Relaxed structures: Fm-3m YSb(100) on Fm-3m TiN(100)

1 cell of YSb(100) on 2 of TiN(100), with [01-1] along [001]; the film is strained by −3.3% and −3.3% in the plane and +0.7% along its normal. The learned potential PET-MAD placed the film on the substrate, for up to three pairs of terminations. DFT then relaxed up to 6 Å on each side of the interface, with the rest of the substrate held and the rest of the film rigid, and the same atoms of each slab alone.

The interface (12 N, 4 Sb, 12 Ti and 4 Y atoms), relaxed in r2SCAN+rVV10:
32
Lattice="2.9929 2.9929 0 -2.9929 2.9929 0 0 0 36" pbc="T T F"
N -2.991 2.993 6.548
N 0.001 2.993 6.548
Ti -1.496 4.487 6.73
Ti 1.497 4.487 6.73
Ti -0.002 2.991 8.731
Ti 2.991 2.991 8.731
N -1.497 4.488 8.711
N 1.496 4.488 8.711
Ti 1.494 1.496 10.811
N 0 2.992 10.841
Ti 1.494 4.489 10.811
N 0 5.984 10.841
N 1.495 1.496 12.93
N 1.495 4.489 12.905
Ti -0.002 2.992 12.963
Ti 2.991 2.992 12.963
Ti 1.495 4.489 15.012
Ti 1.495 1.495 15.074
N -0.002 2.992 15.087
N 2.991 2.992 15.087
N 1.495 4.488 17.033
Ti -0.001 2.992 17.124
Ti 2.99 2.992 17.124
N -1.498 4.487 17.319
Sb 1.495 4.479 19.905
Y -1.497 4.48 19.954
Sb -1.498 4.473 23.079
Y 1.495 4.472 23.064
Sb 1.495 4.472 26.138
Y -1.498 4.469 26.233
Y 1.493 4.47 29.142
Sb -1.498 4.471 29.447

The strained slab of Fm-3m YSb(100) alone (4 Sb and 4 Y atoms), relaxed in r2SCAN+rVV10:
8
Lattice="2.9929 2.9929 0 -2.9929 2.9929 0 0 0 23.04" pbc="T T F"
Sb 1.494 4.458 6.699
Y -1.499 4.458 6.963
Y 1.494 4.458 9.895
Sb -1.499 4.458 10.003
Sb 1.494 4.458 13.023
Y -1.499 4.455 13.118
Y 1.492 4.456 16.027
Sb -1.5 4.457 16.331
